Relaxed structures from a DFT study of these cases:
- an O vacancy with added N near the interface of amorphous HfO2 on amorphous InGa3Zn2O8
- an O vacancy near the interface of amorphous HfO2 on amorphous InGa3Zn2O8

They can include metastable forms and reference structures, such as a clean host or a free molecule. Learned potentials proposed many of the starting structures, and made any amorphous part.

A periodic cell (Ga30Hf40In10NO159Zn20, charge +4, net moment 1 μB), relaxed in r2SCAN:
260
Lattice="11 0 0 0 11 0 0 0 25.96" pbc="T T T"
O 5.992 8.605 0.343
O 0.861 1.361 0.453
Ga 1.674 9.314 0.466
O 0.224 8.086 0.677
O 4.128 10.82 0.674
Zn 7.34 2.906 0.761
O 4.415 5.705 0.75
O 9.734 5.958 0.811
O 3.192 8.324 0.963
In 10.245 2.688 1.155
O 7.765 10.563 1.226
O 1.658 5.637 1.397
N 8.071 0.797 1.543
Zn 4.91 1.329 1.559
O 7.067 5.681 1.552
In 9.853 9.62 1.724
Zn 6.817 7.676 1.9
O 1 10.26 1.937
O 9.395 0.795 2.034
Ga 0.224 6.63 1.997
O 5.948 2.807 2.098
Zn 5.405 4.69 2.108
Ga 4.376 9.537 2.073
Ga 1.487 1.129 2.238
O 8.615 3.506 2.28
O 8.671 7.976 2.341
O 3.213 1.701 2.497
Ga 8.719 5.403 2.484
In 3.122 6.64 2.582
O 0.665 2.841 2.659
O 5.051 7.847 2.865
O 5.534 10.89 2.977
O 1.29 7.676 3.131
O 10.44 5.541 3.318
O 4.083 4.886 3.53
O 3.213 9.779 3.549
Zn 7.34 2.643 3.59
Zn 2.997 3.216 3.622
Ga 1.31 9.463 3.762
O 10.155 9.658 3.918
Ga 0.267 4.057 4.006
Zn 3.88 0.498 4.075
O 1.114 0.585 4.13
O 8.013 5.991 4.165
Ga 6.658 10.584 4.372
In 8.875 7.945 4.457
In 10.046 0.747 4.566
Ga 5.243 7.833 4.733
O 6.914 8.818 4.682
O 7.942 0.934 4.758
O 1.873 4.334 4.834
O 3.296 6.995 4.882
O 10.177 2.936 5.016
O 6.464 3.481 5.038
O 3.516 1.946 5.255
Ga 3.473 5.219 5.362
Ga 7.087 5.119 5.48
O 1.447 9.261 5.632
O 5.703 6.324 5.679
O 5.769 0.224 5.88
In 1.765 1.095 6.13
Zn 4.941 2.86 6.219
Ga 2.662 8.084 6.231
O 9.625 7.822 6.375
O 4.508 8.641 6.392
O 10.713 0.258 6.561
Ga 7.376 1.075 6.709
Ga 10.36 3.364 6.808
Zn 10.871 9.227 6.763
O 4.041 4.492 6.936
Ga 4.739 10.33 7.13
O 7.854 5.145 7.178
O 10.471 5.103 7.309
O 0.928 2.552 7.359
Zn 5.633 7.129 7.421
O 3 10.917 7.382
O 6.237 2.272 7.539
O 8.973 2.264 7.492
Ga 9.054 6.555 7.598
O 8.259 10.699 7.676
O 1.995 7.368 7.76
Ga 9.826 0.618 8.2
O 7.367 7.595 8.211
Zn 0.863 5.836 8.334
In 7.628 3.588 8.637
O 0.37 9.773 8.65
O 5.787 10.403 8.59
Ga 7.422 9.381 8.832
Ga 4.165 4.633 8.887
O 4.53 6.609 8.919
Ga 2.171 10.278 8.932
Zn 1.728 2.641 9.032
Zn 5.439 1.492 9.186
O 3.737 2.818 9.152
O 10.167 6.889 9.177
Ga 2.831 7.345 9.488
O 6.001 4.588 9.642
O 2.34 5.426 9.632
O 3.462 9.132 9.56
O 1.926 0.742 9.959
O 9.868 1.005 10.005
Ga 10.69 8.674 10.02
O 7.148 2.036 10.052
O 8.92 9.334 10.088
In 6.315 6.629 10.22
O 8.843 4.166 10.384
O 6.409 8.825 10.475
O 1.31 7.827 10.61
Ga 9.541 5.868 10.667
Ga 4.837 9.852 10.688
O 4.824 0.669 10.793
O 1.121 3.111 10.776
Ga 8.28 0.949 11.004
Zn 0.448 0.465 11.12
In 3.294 1.969 11.201
O 8.152 6.876 11.191
Zn 7.181 3.506 11.48
Ga 1.839 4.759 11.455
O 3.572 4.008 11.67
O 10.953 5.311 11.695
Ga 7.944 8.828 11.674
O 5.053 6.671 11.88
O 0.065 9.612 11.859
In 10.229 3.178 12.025
O 7.717 10.697 12.215
O 4.458 9.315 12.382
O 8.316 2.147 12.479
Ga 4.737 5.044 12.547
Ga 1.137 8.058 12.499
O 10.943 1.316 12.798
O 2.123 6.338 12.828
O 2.786 0.941 12.928
O 6.313 4.2 12.979
Zn 5.688 8.05 13.166
O 1.315 3.748 13.298
O 10.598 7.402 13.414
O 7.578 8.277 13.374
Zn 10.379 10.447 13.46
Zn 3.45 10.239 13.607
O 9.733 4.215 13.87
Hf 0.282 5.528 13.881
Hf 7.442 0.857 14.071
Hf 1.524 1.949 14.077
O 2.093 8.634 14.083
O 4.369 5.242 14.41
Zn 8.939 7.468 14.46
O 5.742 2.089 14.704
Hf 3.22 6.93 14.683
O 8.958 10.728 14.739
Hf 5.889 4.074 15.017
O 4.958 7.955 14.97
O 0.605 10.93 15.051
O 6.141 10.657 15.207
O 8.451 2.186 15.36
O 1.744 5.644 15.361
O 2.99 2.384 15.493
O 3.36 10.557 15.517
O 0.301 2.381 15.692
O 7.472 5.092 15.671
O 10.192 5.947 15.673
Hf 9.289 4.07 15.885
Hf 9.967 0.929 16.085
Hf 4.629 1.004 16.066
O 8.036 7.92 16.107
Hf 1.623 9.527 16.114
Hf 6.236 8.904 16.328
O 2.741 7.678 16.593
O 0.072 8.166 16.67
Hf 0.81 6.273 17.041
Hf 1.886 3.04 17.126
O 5.524 4.087 17.06
O 0.077 4.167 17.168
O 6.008 1.272 17.546
O 5.59 7.242 17.545
O 10.244 10.466 17.469
Hf 9.225 8.619 17.61
Hf 6.923 5.657 17.757
O 5.026 9.768 17.841
O 7.6 9.831 17.755
O 3.582 1.932 17.873
O 9.601 1.926 17.886
O 8.579 4.399 17.85
O 2.238 10.083 17.905
O 2.317 4.858 18.016
Hf 3.799 8.126 18.375
O 1.136 1.786 18.525
Hf 5.371 2.884 18.74
O 8.308 7.017 18.657
O 10.906 5.845 18.912
Hf 10.177 3.728 18.968
O 1.779 7.56 18.995
Hf 6.501 10.976 19.098
Hf 10.164 0.484 19.229
Hf 2.769 0.536 19.252
O 6.297 4.773 19.507
O 10.231 8.603 19.497
O 3.965 6.471 19.638
O 7.04 2.197 19.7
Hf 1.907 5.65 19.883
O 4.741 0.955 19.967
O 3.375 9.451 20.074
O 8.42 10.864 20.078
Hf 9.573 6.739 20.211
O 0.87 10.859 20.187
O 0.885 3.924 20.34
O 4.277 3.472 20.39
Hf 1.14 8.857 20.44
O 9.982 2.144 20.451
O 9.12 4.743 20.517
O 6.239 9.641 20.707
O 2.487 1.576 21.135
Hf 7.647 3.482 21.124
Hf 4.826 5.336 21.124
O 0.445 6.907 21.272
Hf 0.693 2.292 21.517
O 2.763 5.675 21.747
O 8.409 7.637 21.668
Hf 8.146 9.716 21.746
Hf 4.519 9.091 21.813
Hf 4.322 1.972 21.914
O 6.742 5.06 22.036
O 5.301 7.182 22.025
O 10.221 9.704 21.993
O 2.355 8.554 22.128
O 6.388 2.113 22.313
O 4.489 10.938 22.54
O 8.773 2.965 22.798
O 4.408 3.939 22.856
Hf 1.668 6.878 22.975
Hf 7.082 6.854 23.013
O 0.721 3.462 23.142
O 6.81 8.993 23.216
O 0.476 1.026 23.302
O 8.476 10.99 23.501
Hf 10.751 10.223 23.8
Hf 7.418 1.78 23.948
O 0.298 8.255 23.92
O 3.374 1.627 23.969
Hf 9.956 4.036 24.073
O 8.691 5.583 24.06
O 4.219 8.83 24.07
O 0.313 5.811 24.34
O 5.805 6.094 24.561
O 2.922 6.285 24.571
Hf 4.032 10.792 24.571
Hf 1.553 2.134 24.712
Hf 4.611 4.34 24.733
O 6.162 0.303 24.812
O 8.016 7.66 24.927
O 1.866 10.308 24.891
O 6.186 3.156 25.098
Hf 10.01 7.256 25.143
Hf 7.409 9.656 25.073
O 8.848 2.692 25.363
O 2.829 3.678 25.397
O 9.537 9.642 25.436
Hf 4.452 7.414 25.506
O 0.267 3.69 25.617
Ga 1.661 5.111 25.625
Zn 7.501 5.787 25.676

A periodic cell (Ga30Hf40In10NO159Zn20, charge +2, net moment 1 μB), relaxed in r2SCAN:
260
Lattice="11 0 0 0 11 0 0 0 25.96" pbc="T T T"
N 7.835 0.748 0.291
O 5.932 8.614 0.338
O 0.877 1.322 0.419
Ga 1.666 9.291 0.479
O 4.114 10.807 0.642
O 4.427 5.666 0.736
O 0.243 8.07 0.693
Zn 7.341 2.671 0.838
O 9.687 6 0.851
O 3.196 8.299 0.957
O 7.611 10.662 1.063
In 10.211 2.582 1.185
O 1.662 5.645 1.425
Zn 4.881 1.319 1.555
O 7.066 5.71 1.574
In 9.798 9.875 1.753
Zn 6.834 7.713 1.851
Ga 0.234 6.663 2.013
Ga 4.395 9.521 2.039
O 1.059 10.226 1.957
Zn 5.438 4.664 2.105
Ga 1.406 1.115 2.25
O 5.948 2.766 2.175
O 8.607 3.482 2.315
O 8.619 8.215 2.313
O 9.841 0.872 2.374
O 3.177 1.664 2.464
Ga 8.72 5.362 2.476
O 0.783 2.947 2.606
In 3.147 6.637 2.579
O 5.069 7.824 2.861
O 5.528 10.887 2.961
O 1.331 7.647 3.169
O 10.431 5.573 3.325
Zn 2.929 3.221 3.532
O 4.078 4.86 3.516
Zn 7.391 2.631 3.639
O 3.256 9.725 3.559
Ga 1.329 9.44 3.772
Zn 3.818 0.494 4.03
Ga 0.281 4.083 3.973
O 10.251 9.603 4.002
O 8.028 6.036 4.14
O 1.2 0.586 4.161
In 8.883 7.989 4.415
Ga 6.646 10.604 4.357
In 10.081 0.772 4.472
Ga 5.251 7.848 4.723
O 6.91 8.844 4.714
O 7.941 0.935 4.786
O 1.867 4.329 4.864
O 3.326 6.971 4.904
O 10.203 2.967 5.001
O 6.512 3.513 5.061
O 3.541 1.963 5.227
Ga 3.469 5.184 5.345
Ga 7.119 5.162 5.469
O 5.739 6.354 5.683
O 1.495 9.267 5.659
O 5.774 0.231 5.892
In 1.788 1.132 6.12
Zn 4.972 2.857 6.175
Ga 2.676 8.059 6.236
O 9.608 7.841 6.371
O 4.512 8.644 6.412
O 10.713 0.291 6.542
Ga 7.387 1.076 6.692
Zn 10.851 9.274 6.678
Ga 10.382 3.376 6.784
O 4.07 4.49 6.93
Ga 4.738 10.342 7.123
O 7.871 5.166 7.181
O 10.481 5.109 7.318
O 0.941 2.568 7.371
Zn 5.636 7.155 7.415
O 3.017 10.966 7.402
O 6.248 2.274 7.537
O 8.992 2.287 7.492
Ga 9.072 6.57 7.588
O 8.257 10.72 7.703
O 2.011 7.349 7.771
Ga 9.84 0.638 8.181
O 7.366 7.603 8.235
Zn 0.88 5.829 8.331
In 7.642 3.592 8.62
O 0.374 9.775 8.631
O 5.773 10.395 8.605
Ga 7.426 9.393 8.837
Ga 4.184 4.636 8.865
O 4.538 6.612 8.921
Ga 2.167 10.287 8.916
Zn 1.736 2.643 9.041
Zn 5.444 1.498 9.178
O 3.744 2.83 9.169
O 10.173 6.893 9.181
Ga 2.836 7.346 9.494
O 6.016 4.59 9.639
O 2.348 5.428 9.646
O 3.452 9.138 9.566
O 1.931 0.741 9.969
O 9.876 1.005 10
O 7.158 2.038 10.047
Ga 10.698 8.675 9.997
O 8.929 9.332 10.097
In 6.329 6.637 10.207
O 8.85 4.167 10.386
O 6.418 8.834 10.487
O 1.308 7.829 10.616
Ga 9.547 5.869 10.664
Ga 4.842 9.863 10.671
O 4.835 0.682 10.796
O 1.123 3.114 10.785
Ga 8.288 0.952 11.001
Zn 0.448 0.46 11.119
In 3.298 1.971 11.208
O 8.157 6.872 11.199
Zn 7.18 3.507 11.469
Ga 1.842 4.763 11.46
O 3.566 4.005 11.7
O 10.954 5.314 11.701
Ga 7.955 8.827 11.679
O 5.065 6.673 11.872
O 0.064 9.614 11.87
In 10.23 3.179 12.032
O 7.731 10.699 12.219
O 4.462 9.329 12.371
O 8.317 2.147 12.479
Ga 4.744 5.051 12.546
Ga 1.127 8.059 12.503
O 10.944 1.315 12.799
O 2.119 6.338 12.835
O 2.782 0.945 12.934
O 6.306 4.184 12.973
Zn 5.685 8.06 13.162
O 1.305 3.743 13.313
O 10.592 7.402 13.426
O 7.578 8.276 13.378
Zn 10.377 10.453 13.467
Zn 3.456 10.241 13.608
O 9.726 4.217 13.872
Hf 0.277 5.526 13.891
Hf 7.438 0.854 14.079
Hf 1.519 1.944 14.093
O 2.093 8.635 14.082
O 4.371 5.249 14.409
Zn 8.931 7.462 14.476
O 5.733 2.079 14.711
Hf 3.212 6.93 14.693
O 8.956 10.727 14.748
Hf 5.882 4.067 15.022
O 4.948 7.959 14.963
O 0.602 10.933 15.062
O 6.143 10.654 15.213
O 8.444 2.18 15.367
O 1.734 5.643 15.37
O 2.977 2.378 15.511
O 3.358 10.561 15.512
O 0.281 2.383 15.694
O 7.465 5.085 15.654
O 10.185 5.94 15.68
Hf 9.282 4.067 15.896
Hf 9.96 0.925 16.104
Hf 4.629 1.001 16.093
O 8.021 7.906 16.118
Hf 1.621 9.524 16.123
Hf 6.221 8.902 16.345
O 2.728 7.678 16.598
O 0.061 8.164 16.672
O 5.512 4.067 17.045
Hf 0.803 6.269 17.061
Hf 1.877 3.036 17.15
O 0.063 4.157 17.184
O 5.562 7.247 17.547
O 10.236 10.459 17.482
O 6.023 1.279 17.557
Hf 9.214 8.61 17.628
O 8.557 4.395 17.842
Hf 6.9 5.665 17.76
O 5.011 9.782 17.832
O 7.588 9.82 17.758
O 3.586 1.934 17.89
O 9.586 1.917 17.903
O 2.252 10.087 17.893
O 2.303 4.865 18.025
Hf 3.768 8.137 18.399
O 1.132 1.758 18.51
O 8.281 7.007 18.664
Hf 5.38 2.89 18.764
O 10.874 5.839 18.907
Hf 10.145 3.719 18.988
O 1.742 7.568 19.002
Hf 6.503 10.979 19.118
Hf 10.171 0.477 19.249
Hf 2.782 0.523 19.278
O 6.225 4.815 19.467
O 10.199 8.581 19.504
O 7.04 2.214 19.743
O 3.93 6.49 19.663
Hf 1.885 5.662 19.907
O 4.756 0.948 19.966
O 3.367 9.446 20.073
O 8.419 10.861 20.074
Hf 9.545 6.705 20.225
O 0.885 10.843 20.176
O 0.868 3.921 20.322
O 4.297 3.446 20.418
O 9.995 2.129 20.471
O 9.089 4.712 20.526
Hf 1.09 8.847 20.488
O 6.236 9.623 20.687
O 2.489 1.603 21.121
Hf 4.825 5.32 21.141
Hf 7.655 3.418 21.245
O 0.423 6.86 21.274
Hf 0.702 2.306 21.546
O 8.422 7.614 21.678
Hf 8.154 9.689 21.745
O 2.741 5.641 21.757
Hf 4.525 9.053 21.818
Hf 4.344 1.96 21.957
O 6.75 5.041 22.029
O 5.294 7.14 22.035
O 10.268 9.687 21.954
O 2.34 8.503 22.118
O 6.398 2.072 22.403
O 4.364 10.906 22.475
O 8.796 2.923 22.858
O 4.421 3.938 22.878
Hf 1.649 6.842 23.007
Hf 7.085 6.872 23.048
O 0.723 3.49 23.156
O 6.785 8.964 23.167
O 0.489 1.031 23.296
O 8.489 10.938 23.44
Hf 10.779 10.212 23.799
O 0.257 8.225 23.875
O 3.354 1.62 23.956
O 4.195 8.786 24.036
Hf 7.458 1.724 24.098
Hf 9.961 4.083 24.115
O 8.684 5.629 24.059
O 0.306 5.826 24.408
Hf 3.987 10.757 24.533
O 6.008 0.215 24.598
O 5.825 6.077 24.575
O 2.908 6.269 24.579
Hf 1.547 2.162 24.725
Hf 4.633 4.32 24.773
O 8.012 7.726 24.945
O 1.812 10.23 24.864
Hf 7.42 9.759 25.082
O 6.157 3.106 25.161
Hf 9.997 7.321 25.192
O 8.866 2.879 25.378
O 2.84 3.669 25.421
O 9.608 9.661 25.45
Hf 4.458 7.403 25.498
O 0.274 3.681 25.661
Ga 1.656 5.095 25.666
Zn 7.535 5.782 25.701

A periodic cell (Ga30Hf40In10NO159Zn20, charge +3), relaxed in r2SCAN:
260
Lattice="11 0 0 0 11 0 0 0 25.96" pbc="T T T"
N 7.532 0.669 0.247
O 5.985 8.599 0.283
O 0.916 1.325 0.453
Ga 1.678 9.296 0.488
O 4.434 5.684 0.748
O 0.216 8.116 0.716
O 4.141 10.81 0.657
Zn 7.326 2.831 0.765
O 9.708 6.031 0.885
O 3.208 8.318 0.964
O 7.461 10.744 1.075
In 10.233 2.543 1.22
O 1.664 5.665 1.412
Zn 4.9 1.33 1.568
O 7.078 5.714 1.567
In 9.893 9.817 1.765
Zn 6.821 7.717 1.858
Ga 0.244 6.667 2.034
O 1.1 10.246 1.97
O 5.974 2.782 2.143
Zn 5.441 4.677 2.119
Ga 4.364 9.546 2.087
O 9.677 0.822 2.329
Ga 1.487 1.128 2.269
O 8.609 3.486 2.275
O 8.584 8.27 2.321
O 3.229 1.689 2.506
Ga 8.733 5.362 2.484
O 0.772 2.916 2.634
In 3.156 6.633 2.584
O 5.069 7.853 2.858
O 5.536 10.895 2.981
O 1.35 7.664 3.161
O 10.444 5.566 3.338
O 4.098 4.879 3.529
Zn 7.395 2.624 3.621
Zn 2.973 3.223 3.605
O 3.258 9.755 3.603
Ga 1.339 9.451 3.8
Ga 0.299 4.082 3.994
O 10.278 9.591 3.989
Zn 3.872 0.508 4.092
O 8.023 6.041 4.128
O 1.186 0.592 4.154
In 10.071 0.774 4.443
In 8.878 7.994 4.421
Ga 6.657 10.602 4.38
Ga 5.249 7.857 4.733
O 6.911 8.843 4.73
O 7.942 0.939 4.79
O 1.888 4.359 4.864
O 3.33 6.998 4.9
O 10.202 2.966 4.997
O 6.504 3.513 5.037
O 3.527 1.975 5.261
Ga 3.496 5.217 5.364
Ga 7.117 5.157 5.461
O 5.73 6.347 5.675
O 1.498 9.279 5.678
O 5.762 0.241 5.891
In 1.768 1.108 6.132
Zn 4.973 2.87 6.196
Ga 2.685 8.073 6.253
O 9.613 7.837 6.364
O 4.522 8.645 6.423
O 10.699 0.285 6.523
Ga 7.394 1.085 6.702
Zn 10.849 9.27 6.693
Ga 10.374 3.371 6.788
O 4.078 4.503 6.941
Ga 4.743 10.344 7.137
O 7.87 5.165 7.169
O 10.48 5.105 7.317
O 0.928 2.553 7.375
Zn 5.646 7.142 7.418
O 3.018 10.961 7.406
O 6.251 2.282 7.538
O 8.985 2.283 7.489
Ga 9.072 6.569 7.587
O 8.26 10.715 7.695
O 2.014 7.347 7.773
Ga 9.844 0.632 8.177
O 7.373 7.601 8.23
Zn 0.878 5.828 8.334
In 7.644 3.598 8.623
O 0.372 9.785 8.63
O 5.784 10.406 8.609
Ga 7.429 9.392 8.836
Ga 4.184 4.64 8.882
O 4.543 6.613 8.925
Ga 2.169 10.287 8.924
Zn 1.738 2.644 9.04
Zn 5.447 1.503 9.183
O 3.746 2.83 9.166
O 10.175 6.895 9.177
Ga 2.841 7.347 9.497
O 6.019 4.593 9.647
O 2.351 5.428 9.647
O 3.459 9.138 9.561
O 1.934 0.743 9.972
O 9.876 1.009 9.995
O 7.159 2.044 10.046
Ga 10.698 8.679 9.998
O 8.93 9.336 10.094
In 6.33 6.639 10.215
O 8.852 4.173 10.384
O 6.418 8.832 10.484
O 1.311 7.834 10.613
Ga 9.55 5.874 10.663
Ga 4.844 9.864 10.674
O 4.84 0.682 10.8
O 1.123 3.115 10.783
Ga 8.288 0.954 10.995
Zn 0.445 0.465 11.116
In 3.301 1.97 11.207
O 8.162 6.878 11.202
Zn 7.181 3.511 11.469
Ga 1.844 4.763 11.46
O 3.571 4.005 11.693
O 10.956 5.316 11.701
Ga 7.954 8.832 11.676
O 5.063 6.673 11.876
O 0.067 9.616 11.865
In 10.23 3.181 12.023
O 7.728 10.703 12.213
O 4.456 9.324 12.37
O 8.319 2.15 12.476
Ga 4.746 5.048 12.545
Ga 1.131 8.062 12.5
O 10.946 1.318 12.799
O 2.121 6.342 12.834
O 2.789 0.947 12.938
O 6.314 4.191 12.978
Zn 5.684 8.061 13.16
O 1.311 3.75 13.309
O 10.596 7.406 13.425
O 7.574 8.286 13.376
Zn 10.379 10.452 13.46
Zn 3.452 10.239 13.605
O 9.731 4.215 13.872
Hf 0.278 5.528 13.886
Hf 7.44 0.855 14.069
Hf 1.521 1.95 14.083
O 2.093 8.633 14.086
O 4.371 5.244 14.409
Zn 8.934 7.476 14.461
O 5.736 2.081 14.705
Hf 3.215 6.927 14.687
O 8.955 10.726 14.74
Hf 5.883 4.067 15.018
O 4.951 7.956 14.964
O 0.6 10.924 15.058
O 6.142 10.654 15.211
O 8.448 2.181 15.362
O 1.738 5.641 15.367
O 2.984 2.381 15.505
O 3.359 10.556 15.515
O 0.295 2.373 15.697
O 7.465 5.085 15.667
O 10.189 5.941 15.68
Hf 9.282 4.068 15.889
Hf 9.961 0.922 16.092
Hf 4.626 1 16.076
O 8.028 7.912 16.109
Hf 1.622 9.52 16.117
Hf 6.225 8.898 16.334
O 2.733 7.672 16.599
O 0.066 8.161 16.676
Hf 1.878 3.029 17.14
O 5.514 4.067 17.053
Hf 0.805 6.265 17.051
O 0.067 4.155 17.176
O 5.573 7.237 17.546
O 10.234 10.457 17.475
O 6.009 1.269 17.552
Hf 9.216 8.608 17.618
O 8.565 4.39 17.848
Hf 6.905 5.651 17.76
O 5.016 9.766 17.84
O 7.59 9.819 17.755
O 3.577 1.923 17.885
O 9.591 1.917 17.895
O 2.247 10.079 17.899
O 2.305 4.852 18.025
Hf 3.779 8.125 18.388
O 1.126 1.763 18.523
O 8.291 7.003 18.657
Hf 5.369 2.878 18.753
O 10.89 5.83 18.911
Hf 10.158 3.714 18.976
O 1.754 7.557 19.007
Hf 6.498 10.969 19.104
Hf 10.173 0.478 19.235
Hf 2.771 0.519 19.269
O 6.255 4.783 19.488
O 10.205 8.582 19.506
O 7.034 2.193 19.724
O 3.942 6.47 19.651
Hf 1.892 5.649 19.898
O 4.742 0.941 19.972
O 3.366 9.437 20.08
O 8.422 10.854 20.066
Hf 9.557 6.705 20.212
O 0.875 10.839 20.183
O 0.87 3.916 20.341
O 4.279 3.447 20.404
O 9.983 2.128 20.468
O 9.098 4.713 20.521
Hf 1.104 8.841 20.475
O 6.236 9.621 20.689
O 2.477 1.584 21.135
Hf 4.822 5.315 21.128
Hf 7.651 3.43 21.189
O 0.425 6.869 21.283
Hf 0.69 2.299 21.543
O 8.416 7.602 21.669
Hf 8.157 9.679 21.717
O 2.747 5.652 21.756
Hf 4.522 9.058 21.814
Hf 4.327 1.955 21.938
O 6.745 5.033 22.033
O 5.3 7.145 22.022
O 10.255 9.671 21.978
O 2.338 8.514 22.13
O 6.389 2.08 22.365
O 4.403 10.907 22.511
O 8.777 2.928 22.842
O 4.405 3.929 22.865
Hf 1.652 6.847 22.999
Hf 7.084 6.84 23.019
O 0.709 3.473 23.167
O 6.786 8.963 23.166
O 0.47 1.021 23.315
O 8.466 10.942 23.422
Hf 10.754 10.212 23.806
O 0.275 8.235 23.928
O 3.342 1.614 23.959
Hf 7.449 1.734 24.02
O 4.189 8.791 24.043
Hf 9.953 4.032 24.129
O 8.667 5.562 24.104
O 0.298 5.806 24.401
Hf 3.948 10.752 24.549
O 6.013 0.247 24.643
O 5.811 6.092 24.561
O 2.915 6.258 24.577
Hf 1.543 2.15 24.733
Hf 4.611 4.339 24.746
O 8.053 7.699 24.888
O 1.826 10.252 24.881
Hf 7.421 9.692 25.013
O 6.184 3.161 25.099
Hf 10.013 7.277 25.199
O 8.884 2.715 25.379
O 2.832 3.667 25.418
Hf 4.455 7.409 25.503
O 9.549 9.718 25.474
O 0.252 3.67 25.683
Ga 1.647 5.086 25.665
Zn 7.49 5.792 25.69
